Relaxed structures from a DFT study of an S vacancy near the interface of amorphous SiO2 on monolayer MoS2

They can include metastable forms and reference structures, such as a clean host or a free molecule. Learned potentials proposed many of the starting structures, and made any amorphous part.

A periodic cell (H8Mo16O86S31Si41, charge -1, net moment 1 μB), relaxed in r2SCAN+rVV10:
182
Lattice="12.6898 0 0 0 10.9897 0 0 0 22.2049" pbc="T T T"
S 4.026 0.075 1.476
S 7.228 0.075 1.476
S 10.421 0.142 1.52
S 0.835 0.153 1.528
S 2.389 2.829 1.504
S 5.633 2.817 1.48
S 8.877 2.819 1.507
S 0.841 5.478 1.511
S 4.027 5.545 1.498
S 7.238 5.54 1.503
S 10.437 5.468 1.521
S 2.444 8.303 1.509
S 5.633 8.303 1.476
S 8.828 8.309 1.481
S 11.966 8.305 1.501
Mo 4.038 1.906 3.036
Mo 7.227 1.903 3.041
Mo 5.63 4.64 3.043
Mo 4.043 7.383 3.037
Mo 7.234 7.39 3.029
Mo 10.399 7.374 3.044
Mo 5.628 10.149 3.022
Mo 8.808 10.14 3.039
Mo 2.447 10.153 3.049
Mo 0.884 1.943 3.138
Mo 10.382 1.931 3.138
Mo 2.448 4.631 3.073
Mo 8.823 4.621 3.072
Mo 11.989 4.562 3.097
Mo 0.856 7.37 3.05
Mo 11.974 10.15 3.057
S 10.377 0.041 4.613
S 0.87 0.059 4.635
S 4.043 0.075 4.58
S 7.213 0.064 4.584
S 2.486 2.806 4.65
S 5.631 2.808 4.593
S 0.852 5.547 4.631
S 10.418 5.546 4.617
S 4.051 5.564 4.606
S 7.219 5.564 4.598
S 2.453 8.305 4.592
S 5.64 8.309 4.565
S 8.808 8.302 4.591
S 11.973 8.3 4.6
S 8.784 2.799 4.652
S 11.98 2.794 4.663
H 5.003 8.928 6.641
H 10.974 6.405 6.759
O 10.977 1.354 7.204
O 4.665 9.477 7.362
H 10.915 0.431 7.466
O 10.923 3.924 7.707
O 10.958 6.58 7.715
H 10.28 8.331 7.757
O 9.753 9.145 7.835
O 0.587 2.665 7.921
Si 11.642 2.526 8.07
O 7.235 9.87 8.052
Si 5.676 10.078 8.454
Si 10.782 5.244 8.633
O 5.274 0.638 8.702
Si 8.445 9.068 8.777
O 3.081 2.136 8.878
O 8.022 7.543 9.126
Si 1.523 2.326 9.21
O 9.305 5.255 9.305
Si 4.548 1.816 9.51
O 5.494 3.116 9.456
O 6.582 5.412 9.511
O 11.393 2.254 9.679
O 11.959 5.199 9.746
O 0.923 0.918 9.822
Si 8.013 6.098 9.816
O 5.527 9.308 9.871
O 8.742 9.777 10.203
O 1.278 3.494 10.332
Si 5.51 4.492 10.292
O 4.015 5.091 10.283
Si 12.137 1.076 10.503
O 1.629 6.084 10.458
O 11.199 10.747 10.458
Si 0.547 4.9 10.679
O 3.716 7.617 10.713
O 4.399 1.52 11.1
Si 3.119 6.18 11.058
Si 4.537 8.93 11.064
Si 9.702 10.684 11.09
O 9.105 1.214 11.165
O 3.454 10.107 11.321
O 8.076 6.073 11.441
O 5.846 4.344 11.883
O 10.528 5.99 12.01
Si 3.743 0.484 12.144
O 12.429 1.474 12.051
O 9.124 3.658 12.201
O 0.15 4.991 12.272
O 6.965 2.119 12.421
Si 8.59 2.137 12.393
Si 9.119 5.284 12.379
O 5.459 8.731 12.391
O 0.732 10.07 12.537
O 9.756 10.099 12.61
O 2.366 1.129 12.685
O 3.102 5.952 12.677
O 12.515 7.606 12.768
Si 0.839 0.661 12.916
Si 11.864 6.131 12.906
Si 6.041 3.277 13.071
O 4.771 0.073 13.337
Si 0.681 8.765 13.485
O 7.307 10.331 13.524
Si 5.788 9.812 13.557
O 4.64 2.764 13.715
O 2.2 8.218 13.718
O 9.049 1.346 13.755
Si 8.851 10.711 13.822
O 8.851 5.586 13.934
Si 2.769 6.732 14.055
O 6.864 3.88 14.343
O 0.466 0.868 14.465
O 11.397 5.984 14.456
O 1.596 6.008 14.937
O 4.138 6.835 14.932
O 0.046 9.271 14.905
O 5.56 9.091 14.976
Si 9.893 6.038 15.079
Si 4.047 2.829 15.229
O 2.813 3.839 15.243
O 9.325 10.101 15.223
O 9.32 7.48 15.534
Si 0.264 10.724 15.604
O 3.534 1.383 15.732
Si 6.758 3.651 15.946
Si 4.823 7.964 15.866
Si 1.802 4.816 16.024
O 5.186 3.389 16.246
O 9.911 4.994 16.309
Si 9.237 8.899 16.296
O 7.603 2.34 16.42
O 11.732 0.227 16.494
O 0.502 3.939 16.491
O 1.609 10.693 16.495
O 3.671 8.704 16.727
O 7.353 4.903 16.794
O 5.921 7.388 16.93
Si 2.66 0.832 16.977
O 7.857 9.117 17.142
O 10.527 8.921 17.247
O 2.443 5.426 17.387
Si 8.829 4.915 17.514
O 9.591 1.108 17.626
O 1.881 2.045 17.701
Si 11.151 0.824 17.873
Si 8.352 2.103 17.854
Si 0.602 3.041 17.867
O 3.644 0.088 18.015
Si 6.665 8.391 17.995
Si 3.853 9.473 18.148
O 11.964 2.191 18.207
O 8.945 3.537 18.348
O 9.134 6.178 18.44
O 5.44 9.327 18.558
O 12.668 8.495 18.697
Si 11.153 9.074 18.73
H 6.796 0.791 18.843
O 7.328 1.579 18.983
Si 2.099 5.238 18.983
O 11.267 10.679 19.031
O 0.961 4.065 19.068
O 2.715 8.882 19.119
O 7.391 7.805 19.314
O 1.536 6.606 19.589
Si 1.307 8.203 19.604
Si 8.877 7.212 19.666
O 10.097 8.297 19.695
H 3.765 3.97 19.811
O 3.427 4.867 19.821
O 0.91 8.792 21.041
O 8.89 6.486 21.088
H 8.099 6.13 21.508
H 1.53 8.71 21.781

A periodic cell (H8Mo16O86S31Si41, charge -1, net moment 1 μB), relaxed in r2SCAN+rVV10:
182
Lattice="12.6898 0 0 0 10.9897 0 0 0 22.2049" pbc="T T T"
S 7.187 0.145 1.449
S 3.978 0.14 1.459
S 0.777 0.176 1.503
S 10.413 0.196 1.497
S 2.311 2.866 1.515
S 5.588 2.884 1.457
S 8.865 2.891 1.498
S 0.769 5.566 1.53
S 3.975 5.607 1.479
S 7.197 5.609 1.488
S 10.389 5.567 1.524
S 2.397 8.364 1.508
S 5.59 8.367 1.457
S 8.79 8.384 1.47
S 11.925 8.376 1.518
Mo 3.993 1.967 3.019
Mo 7.194 1.97 3.013
Mo 5.585 4.707 3.021
Mo 4.002 7.446 3.023
Mo 7.191 7.464 3.012
Mo 2.406 10.213 3.039
Mo 5.587 10.216 3
Mo 8.767 10.222 3.016
Mo 0.789 1.926 3.128
Mo 10.423 1.994 3.086
Mo 2.394 4.699 3.057
Mo 8.785 4.701 3.063
Mo 11.906 4.704 3.147
Mo 0.817 7.444 3.066
Mo 10.344 7.456 3.055
Mo 11.937 10.217 3.075
S 5.598 8.378 4.546
S 0.848 0.115 4.649
S 4.008 0.145 4.563
S 7.17 0.141 4.558
S 10.321 0.145 4.596
S 2.428 2.869 4.618
S 5.594 2.873 4.568
S 8.777 2.856 4.607
S 0.842 5.628 4.649
S 4.006 5.62 4.585
S 7.168 5.633 4.579
S 10.335 5.646 4.648
S 2.427 8.373 4.592
S 8.748 8.395 4.581
S 11.927 8.37 4.619
S 11.952 2.888 4.658
H 4.975 8.978 6.617
H 10.975 6.387 6.803
O 11.378 1.216 7.185
H 10.568 0.704 7.261
O 4.659 9.543 7.335
O 10.93 3.87 7.71
O 11.006 6.535 7.762
H 10.329 8.363 7.774
O 9.735 9.13 7.797
O 0.665 2.736 7.958
O 7.238 9.832 8.049
Si 11.732 2.511 8.061
Si 5.683 10.059 8.456
Si 10.802 5.187 8.654
O 5.327 0.618 8.766
Si 8.455 9.036 8.77
O 3.126 2.115 8.916
O 8.057 7.509 9.129
Si 1.569 2.313 9.243
O 9.317 5.205 9.313
O 5.529 3.106 9.484
O 6.596 5.403 9.527
Si 4.59 1.802 9.552
O 11.407 2.212 9.651
O 0.947 0.893 9.799
O 11.97 5.111 9.775
Si 8.038 6.068 9.825
O 5.514 9.229 9.837
O 8.753 9.754 10.193
Si 5.529 4.485 10.315
O 4.035 5.087 10.296
O 1.315 3.445 10.401
Si 12.154 1.031 10.471
O 1.629 6.038 10.473
O 11.212 10.706 10.45
Si 0.56 4.846 10.716
O 3.677 7.609 10.745
O 4.435 1.526 11.145
Si 3.117 6.154 11.075
Si 4.536 8.908 11.056
Si 9.717 10.654 11.084
O 9.12 1.186 11.161
O 3.485 10.115 11.303
O 8.103 6.046 11.449
O 5.862 4.337 11.906
O 12.442 1.433 12.022
O 10.552 5.968 12.023
Si 3.762 0.472 12.16
O 9.152 3.63 12.202
O 0.163 4.955 12.306
O 6.986 2.106 12.423
Si 8.611 2.112 12.39
Si 9.144 5.255 12.386
O 5.471 8.716 12.375
O 0.758 10.04 12.533
O 9.764 10.068 12.604
O 2.377 1.108 12.688
O 3.105 5.916 12.692
O 12.542 7.576 12.776
Si 0.848 0.634 12.903
Si 11.883 6.107 12.926
Si 6.06 3.258 13.084
O 4.774 0.039 13.359
Si 0.703 8.74 13.488
O 7.316 10.312 13.515
Si 5.8 9.783 13.554
O 4.66 2.741 13.73
O 2.221 8.194 13.729
O 9.067 1.317 13.751
Si 8.862 10.682 13.815
O 8.871 5.55 13.943
Si 2.78 6.704 14.067
O 0.462 0.846 14.449
O 6.883 3.853 14.359
O 11.409 5.974 14.475
O 4.152 6.8 14.941
O 0.059 9.251 14.903
O 1.605 5.988 14.953
O 5.588 9.045 14.966
Si 9.903 6.014 15.091
Si 4.062 2.811 15.242
O 9.331 10.07 15.216
O 2.829 3.822 15.254
O 9.315 7.45 15.543
Si 0.269 10.708 15.595
O 3.548 1.366 15.742
Si 4.84 7.934 15.866
Si 6.774 3.625 15.961
Si 1.814 4.793 16.036
O 5.201 3.369 16.26
O 9.926 4.971 16.323
Si 9.239 8.875 16.296
O 7.614 2.312 16.435
O 11.737 0.209 16.486
O 0.514 3.915 16.497
O 1.614 10.681 16.486
O 3.688 8.688 16.717
O 7.368 4.876 16.81
O 5.932 7.361 16.938
Si 2.668 0.811 16.981
O 7.861 9.101 17.141
O 10.531 8.899 17.243
O 2.451 5.402 17.401
Si 8.845 4.888 17.529
O 9.601 1.075 17.638
O 1.892 2.023 17.711
Si 11.164 0.796 17.872
Si 8.366 2.075 17.867
Si 0.61 3.017 17.874
O 3.645 0.061 18.02
Si 6.674 8.371 17.998
Si 3.861 9.447 18.145
O 11.973 2.165 18.208
O 8.964 3.508 18.359
O 9.147 6.149 18.458
O 5.447 9.304 18.561
O 12.679 8.455 18.676
Si 11.168 9.045 18.722
H 6.812 0.767 18.861
O 7.343 1.554 19
Si 2.105 5.211 18.997
O 11.293 10.648 19.025
O 0.964 4.04 19.077
O 2.722 8.845 19.11
O 7.405 7.79 19.314
O 1.542 6.577 19.607
Si 1.311 8.174 19.597
Si 8.889 7.195 19.672
O 10.114 8.275 19.693
H 3.779 3.943 19.808
O 3.431 4.836 19.836
O 0.898 8.782 21.021
O 8.891 6.484 21.101
H 8.092 6.148 21.524
H 1.506 8.709 21.772

A periodic cell (H8Mo16O86S31Si41, charge +2), relaxed in r2SCAN+rVV10:
182
Lattice="12.6898 0 0 0 10.9897 0 0 0 22.2049" pbc="T T T"
S 1.462 2.21 1.613
S 4.654 2.214 1.602
S 7.844 2.215 1.636
S 3.04 4.927 1.643
S 12.557 4.962 1.644
S 1.489 7.682 1.617
S 4.649 7.668 1.62
S 7.804 7.702 1.624
S 10.987 7.757 1.641
S 3.075 10.437 1.602
S 6.228 10.442 1.608
S 9.4 10.481 1.626
S 12.581 10.467 1.611
S 6.266 4.931 1.656
S 9.426 4.966 1.658
Mo 0.006 1.231 3.2
Mo 9.299 1.238 3.227
Mo 3.08 1.29 3.156
Mo 6.219 1.292 3.166
Mo 1.441 4.018 3.206
Mo 4.649 4.017 3.188
Mo 7.861 4.023 3.228
Mo 3.058 6.771 3.186
Mo 6.238 6.779 3.192
Mo 9.389 6.827 3.191
Mo 12.594 6.822 3.183
Mo 1.486 9.518 3.156
Mo 4.649 9.516 3.163
Mo 7.807 9.526 3.175
Mo 10.992 9.599 3.197
Mo 10.996 4.189 3.255
S 11.008 2.209 4.354
S 4.644 2.188 4.741
S 3.055 4.934 4.746
S 1.492 7.715 4.745
S 4.644 7.693 4.736
S 10.996 7.755 4.731
S 3.075 10.44 4.712
S 6.214 10.445 4.717
S 1.52 2.166 4.761
S 7.775 2.172 4.783
S 6.237 4.942 4.753
S 9.411 5.035 4.8
S 12.588 5.031 4.785
S 7.8 7.72 4.759
S 9.351 10.445 4.773
S 12.636 10.442 4.76
O 11.529 1.772 6.91
H 11.062 1.006 7.265
O 4.813 9.613 7.411
H 4.62 8.682 7.552
O 9.86 9.166 7.551
O 11.318 4.288 7.652
H 10.474 8.417 7.671
O 0.985 3.044 7.894
O 7.428 9.989 7.894
Si 12.049 2.89 7.999
O 11.508 6.954 7.985
H 12.394 7.287 8.162
Si 5.914 10.254 8.431
O 5.574 0.839 8.54
Si 8.659 9.23 8.647
Si 11.183 5.519 8.723
O 3.427 2.351 8.79
O 8.259 7.749 9.143
Si 1.887 2.55 9.182
O 9.653 5.54 9.207
Si 4.888 1.999 9.434
O 5.848 3.287 9.392
O 11.681 2.406 9.502
O 6.948 5.563 9.48
O 1.223 1.117 9.638
O 12.329 5.266 9.82
Si 8.342 6.297 9.822
O 5.863 9.54 9.869
O 9.061 10.065 9.957
O 4.373 5.262 10.223
Si 5.865 4.65 10.262
O 11.503 10.925 10.307
Si 12.45 1.242 10.362
O 1.652 3.626 10.382
O 1.985 6.228 10.421
O 4.073 7.792 10.577
Si 0.938 5.037 10.755
O 4.734 1.651 11.001
Si 3.49 6.362 11.005
Si 4.849 9.106 11.043
Si 10.001 10.885 10.953
O 9.436 1.42 11.066
O 3.747 10.266 11.269
O 8.461 6.238 11.43
O 6.197 4.513 11.842
O 0.059 1.648 11.899
O 10.914 6.124 12.013
Si 4.052 0.655 12.075
O 9.479 3.822 12.162
Si 8.934 2.303 12.338
O 0.551 5.166 12.33
O 7.31 2.297 12.391
Si 9.494 5.439 12.384
O 5.748 8.892 12.372
O 10.019 10.232 12.438
O 1.036 10.257 12.449
O 2.671 1.325 12.567
O 3.486 6.18 12.618
O 0.169 7.783 12.743
Si 1.144 0.851 12.811
Si 12.232 6.306 12.936
Si 6.394 3.458 13.048
O 5.086 0.263 13.262
Si 1.02 8.968 13.429
Si 6.096 10.002 13.518
O 7.623 10.493 13.46
O 2.55 8.439 13.639
O 9.415 1.47 13.661
O 4.982 2.965 13.678
Si 9.183 10.84 13.711
O 9.229 5.731 13.939
Si 3.118 6.957 13.996
O 7.214 4.076 14.31
O 0.765 1.083 14.354
O 11.758 6.172 14.48
O 0.394 9.491 14.844
O 1.927 6.231 14.851
O 4.47 7.047 14.894
O 5.858 9.324 14.952
Si 10.252 6.196 15.097
O 9.707 10.214 15.088
Si 4.387 3.058 15.192
O 3.164 4.08 15.205
Si 0.589 10.958 15.519
O 9.657 7.623 15.56
O 3.871 1.614 15.692
Si 5.145 8.175 15.833
Si 7.101 3.862 15.915
Si 2.128 5.053 15.954
O 5.525 3.62 16.214
Si 9.596 9.084 16.234
O 10.272 5.163 16.341
O 12.056 0.455 16.416
O 7.929 2.539 16.388
O 0.839 4.165 16.425
O 1.929 10.945 16.42
O 3.986 8.894 16.71
O 7.703 5.104 16.777
Si 2.984 1.067 16.926
O 6.262 7.614 16.887
O 8.216 9.349 17.072
O 10.884 9.128 17.202
O 2.737 5.705 17.32
Si 9.166 5.087 17.52
O 9.925 1.306 17.586
O 2.216 2.281 17.665
Si 11.493 1.05 17.799
Si 8.67 2.278 17.817
Si 0.931 3.276 17.804
Si 7.016 8.636 17.921
O 3.955 0.308 17.972
O 12.296 2.42 18.149
Si 4.196 9.701 18.098
O 9.24 3.707 18.363
O 9.47 6.322 18.499
O 5.79 9.572 18.498
H 7.032 1.003 18.685
O 0.32 8.696 18.748
Si 11.504 9.303 18.68
O 7.646 1.701 18.931
Si 2.423 5.478 18.909
O 1.275 4.315 19.006
O 11.637 10.906 18.97
O 3.076 9.118 19.118
O 7.747 8.051 19.247
H 4.363 4.447 19.26
O 1.881 6.816 19.624
Si 9.223 7.461 19.614
Si 1.682 8.416 19.593
O 3.779 5.069 19.7
O 10.44 8.543 19.668
O 9.183 6.822 21.113
O 1.415 8.994 21.101
H 8.563 6.093 21.202
H 2.094 9.608 21.394

A periodic cell (H8Mo16O86S31Si41, charge +1, net moment 1 μB), relaxed in r2SCAN+rVV10:
182
Lattice="12.6898 0 0 0 10.9897 0 0 0 22.2049" pbc="T T T"
S 1.01 2.333 1.538
S 4.237 2.341 1.51
S 7.469 2.34 1.534
S 12.14 5.049 1.549
S 2.632 5.065 1.539
S 5.85 5.064 1.541
S 1.06 7.808 1.542
S 4.237 7.807 1.526
S 7.419 7.822 1.52
S 10.592 7.862 1.541
S 2.656 10.57 1.522
S 5.829 10.571 1.505
S 9.029 10.624 1.531
S 12.152 10.62 1.537
S 9.029 5.045 1.558
Mo 2.651 1.418 3.066
Mo 5.832 1.418 3.057
Mo 8.994 1.418 3.108
Mo 12.175 1.414 3.117
Mo 1.036 4.146 3.103
Mo 7.446 4.146 3.11
Mo 4.241 4.154 3.082
Mo 10.586 4.18 3.126
Mo 2.648 6.902 3.092
Mo 5.837 6.908 3.083
Mo 9.005 6.923 3.081
Mo 12.168 6.917 3.09
Mo 1.063 9.657 3.074
Mo 4.247 9.654 3.07
Mo 7.422 9.665 3.062
Mo 10.588 9.702 3.1
S 4.243 2.317 4.628
S 10.577 2.338 4.592
S 2.648 5.063 4.644
S 5.834 5.072 4.64
S 1.065 7.833 4.649
S 4.246 7.826 4.634
S 7.418 7.843 4.637
S 10.584 7.85 4.637
S 2.661 10.574 4.624
S 5.835 10.583 4.609
S 1.066 2.302 4.657
S 7.412 2.301 4.659
S 9.023 5.101 4.674
S 12.153 5.095 4.669
S 8.978 10.598 4.658
S 12.194 10.59 4.662
O 11.799 1.511 7.129
H 11.163 0.857 7.437
H 4.888 8.666 7.354
O 4.945 9.622 7.432
H 10.61 8.419 7.632
O 10.031 9.2 7.593
O 11.429 4.123 7.7
H 12.485 7.04 7.718
O 11.56 6.809 7.852
O 7.573 9.957 7.936
O 1.134 2.977 7.969
Si 12.203 2.755 8.085
Si 6.057 10.217 8.457
O 5.722 0.798 8.615
Si 11.305 5.417 8.687
Si 8.819 9.207 8.668
O 3.58 2.316 8.876
O 8.434 7.708 9.135
O 9.792 5.474 9.231
Si 2.035 2.51 9.252
Si 5.043 1.963 9.497
O 6.005 3.251 9.451
O 7.078 5.543 9.505
O 11.857 2.407 9.642
O 1.39 1.084 9.757
O 12.472 5.265 9.793
Si 8.49 6.26 9.819
O 6.005 9.48 9.889
O 9.206 10.017 10.006
Si 6.008 4.626 10.298
O 4.512 5.226 10.266
O 1.797 3.611 10.433
O 11.656 10.9 10.38
Si 12.607 1.214 10.459
O 2.123 6.208 10.453
O 4.211 7.753 10.649
Si 1.06 5.021 10.752
Si 3.622 6.32 11.045
Si 10.145 10.849 10.991
O 9.563 1.38 11.1
O 4.906 1.623 11.07
Si 5 9.069 11.072
O 3.908 10.237 11.312
O 8.593 6.214 11.433
O 6.341 4.492 11.883
O 0.204 1.607 12.004
O 11.039 6.114 12.024
Si 4.21 0.62 12.126
O 9.614 3.797 12.181
O 0.666 5.147 12.331
O 7.45 2.269 12.428
Si 9.074 2.277 12.363
Si 9.623 5.418 12.387
O 5.912 8.864 12.398
O 1.201 10.223 12.515
O 10.161 10.204 12.483
O 2.833 1.292 12.624
O 3.612 6.12 12.661
O 0.303 7.761 12.786
Si 1.311 0.815 12.883
Si 12.358 6.283 12.945
Si 6.53 3.429 13.081
O 5.229 0.217 13.324
Si 1.168 8.928 13.479
O 7.768 10.476 13.502
Si 6.25 9.962 13.552
O 9.56 1.453 13.693
O 5.12 2.926 13.714
O 2.693 8.387 13.687
Si 9.328 10.822 13.747
O 9.348 5.711 13.941
Si 3.255 6.901 14.036
O 0.957 1.038 14.434
O 7.346 4.038 14.352
O 11.881 6.135 14.489
O 2.065 6.183 14.9
O 4.611 6.994 14.931
O 0.549 9.445 14.902
O 6.028 9.258 14.976
Si 10.373 6.166 15.101
O 9.847 10.197 15.127
Si 4.523 3.004 15.227
O 3.312 4.042 15.252
O 9.787 7.597 15.566
Si 0.74 10.909 15.584
O 3.984 1.566 15.719
Si 5.293 8.127 15.859
Si 7.238 3.806 15.952
Si 2.271 5.007 16.003
O 5.667 3.541 16.256
O 10.388 5.126 16.338
Si 9.728 9.051 16.255
O 12.187 0.414 16.449
O 8.085 2.494 16.42
O 0.983 4.115 16.469
O 2.058 10.897 16.517
O 4.139 8.873 16.72
O 7.826 5.054 16.816
O 6.399 7.563 16.922
Si 3.124 1.028 16.978
O 8.346 9.31 17.088
O 11.012 9.087 17.224
O 2.877 5.658 17.369
Si 9.301 5.052 17.535
O 10.069 1.26 17.642
O 2.372 2.251 17.721
Si 11.638 0.999 17.843
Si 8.82 2.244 17.856
Si 1.076 3.234 17.854
Si 7.156 8.592 17.948
O 4.117 0.276 18.006
Si 4.344 9.665 18.119
O 12.447 2.366 18.191
O 9.399 3.676 18.381
O 9.611 6.297 18.494
O 5.935 9.531 18.523
H 7.188 0.972 18.749
O 0.463 8.631 18.713
Si 11.65 9.245 18.697
O 7.787 1.692 18.971
Si 2.559 5.441 18.961
O 11.79 10.846 18.999
O 1.407 4.28 19.051
O 3.219 9.071 19.121
O 7.892 8.014 19.268
H 4.445 4.328 19.388
Si 9.365 7.414 19.635
Si 1.815 8.388 19.594
O 2.026 6.788 19.657
O 10.593 8.484 19.686
O 3.906 5.03 19.762
O 9.317 6.765 21.118
O 1.485 9.018 21.054
H 8.642 6.097 21.259
H 2.178 9.549 21.455

A periodic cell (H8Mo16O86S31Si41, charge -2, net moment 2 μB), relaxed in r2SCAN+rVV10:
182
Lattice="12.6898 0 0 0 10.9897 0 0 0 22.2049" pbc="T T T"
S 4.026 0.16 1.444
S 7.242 0.159 1.445
S 5.636 2.9 1.439
S 5.641 8.392 1.437
S 0.828 0.213 1.493
S 10.444 0.208 1.494
S 2.368 2.899 1.483
S 8.9 2.899 1.482
S 0.829 5.566 1.5
S 4.026 5.626 1.453
S 7.247 5.631 1.468
S 10.457 5.558 1.523
S 2.44 8.385 1.48
S 8.839 8.39 1.457
S 11.969 8.372 1.497
Mo 4.04 1.991 3.002
Mo 7.232 1.988 3.005
Mo 2.454 4.72 3.04
Mo 5.633 4.728 2.998
Mo 8.82 4.711 3.044
Mo 0.869 7.45 3.041
Mo 4.051 7.469 2.995
Mo 7.233 7.479 2.998
Mo 10.395 7.457 3.042
Mo 2.453 10.231 3.019
Mo 5.634 10.235 2.985
Mo 8.811 10.221 3.016
Mo 11.989 10.214 3.045
Mo 0.866 1.978 3.118
Mo 10.406 1.99 3.11
Mo 11.998 4.702 3.14
S 4.052 0.162 4.545
S 7.213 0.155 4.549
S 5.638 8.399 4.529
S 0.886 0.124 4.62
S 10.388 0.12 4.588
S 2.489 2.895 4.608
S 5.634 2.897 4.552
S 8.784 2.889 4.612
S 0.904 5.646 4.635
S 4.062 5.648 4.562
S 7.211 5.649 4.562
S 10.383 5.643 4.625
S 2.474 8.389 4.565
S 8.795 8.389 4.569
S 11.981 8.374 4.595
S 11.985 2.876 4.656
H 10.921 0.942 6.514
H 4.957 8.993 6.57
H 10.896 6.349 6.73
O 11.019 1.178 7.45
O 4.634 9.382 7.397
O 10.885 3.887 7.725
O 10.951 6.535 7.689
H 10.231 8.202 7.73
O 9.681 9.004 7.77
O 0.584 2.678 7.921
O 7.208 9.836 8.049
Si 11.639 2.503 8.076
Si 5.651 10.037 8.445
Si 10.766 5.221 8.629
O 5.253 0.605 8.677
Si 8.421 9.019 8.752
O 3.081 2.13 8.875
Si 1.52 2.319 9.2
O 7.945 7.523 9.177
O 9.295 5.256 9.322
Si 4.537 1.771 9.504
O 5.499 3.061 9.492
O 6.567 5.36 9.54
O 11.415 2.271 9.703
O 11.953 5.194 9.739
O 0.934 0.91 9.82
Si 7.988 6.071 9.837
O 5.502 9.309 9.886
O 8.762 9.751 10.161
O 1.286 3.486 10.33
Si 5.501 4.439 10.321
O 3.999 5.024 10.318
Si 12.142 1.062 10.49
O 1.626 6.069 10.466
O 11.213 10.73 10.471
Si 0.539 4.883 10.667
O 3.748 7.553 10.729
O 4.38 1.445 11.09
Si 3.114 6.133 11.075
Si 4.535 8.887 11.077
Si 9.706 10.656 11.061
O 9.094 1.181 11.155
O 3.426 10.034 11.365
O 8.056 6.032 11.465
O 5.838 4.301 11.915
O 12.439 1.449 12.047
O 10.515 5.96 12.014
Si 3.73 0.427 12.152
O 9.118 3.62 12.208
O 0.142 4.966 12.263
O 6.963 2.077 12.434
Si 8.589 2.096 12.389
Si 9.11 5.246 12.387
O 5.47 8.693 12.398
O 0.729 10.035 12.549
O 9.743 10.059 12.584
O 2.366 1.086 12.707
O 3.076 5.911 12.696
O 12.504 7.577 12.774
Si 0.832 0.629 12.918
Si 11.857 6.1 12.9
Si 6.045 3.232 13.097
O 4.773 0.034 13.341
Si 0.67 8.732 13.496
O 7.308 10.299 13.532
Si 5.792 9.776 13.561
O 9.059 1.304 13.747
O 4.645 2.723 13.748
O 2.184 8.175 13.743
Si 8.859 10.668 13.808
O 8.854 5.545 13.946
Si 2.763 6.692 14.077
O 6.88 3.826 14.365
O 0.45 0.837 14.467
O 11.403 5.945 14.454
O 4.149 6.798 14.927
O 0.03 9.243 14.913
O 1.613 5.971 14.99
O 5.565 9.056 14.98
Si 9.903 5.997 15.084
O 9.338 10.055 15.207
Si 4.06 2.791 15.266
O 2.825 3.799 15.287
O 9.337 7.44 15.542
Si 0.263 10.696 15.61
O 3.557 1.344 15.773
Si 4.833 7.923 15.867
Si 6.775 3.61 15.97
Si 1.826 4.78 16.079
O 5.203 3.359 16.269
O 9.931 4.947 16.308
Si 9.243 8.865 16.295
O 11.749 0.208 16.518
O 7.61 2.298 16.455
O 0.521 3.913 16.543
O 1.622 10.65 16.477
O 3.675 8.655 16.726
O 7.377 4.867 16.804
O 5.933 7.344 16.925
Si 2.663 0.782 17.001
O 7.857 9.081 17.131
O 10.526 8.905 17.252
O 2.475 5.385 17.442
Si 8.855 4.882 17.521
O 9.604 1.074 17.647
O 1.868 1.982 17.72
Si 11.164 0.793 17.901
Si 8.37 2.073 17.886
Si 0.615 3.002 17.914
O 3.628 0.018 18.041
Si 6.675 8.348 17.995
O 11.967 2.163 18.244
Si 3.85 9.406 18.158
O 8.978 3.508 18.358
O 9.167 6.162 18.418
O 5.44 9.268 18.561
O 12.669 8.452 18.68
Si 11.157 9.038 18.737
H 6.752 0.834 18.888
O 7.364 1.558 19.031
Si 2.11 5.204 19.034
O 11.28 10.64 19.048
O 0.981 4.019 19.114
O 2.719 8.783 19.116
O 7.406 7.766 19.309
O 1.475 6.55 19.633
Si 1.289 8.155 19.616
Si 8.888 7.164 19.668
O 10.1 8.262 19.697
O 3.484 4.805 19.773
H 3.527 4.804 20.735
O 8.895 6.361 21.038
O 0.888 8.798 21.022
H 8.149 6.223 21.635
H 1.478 8.729 21.791
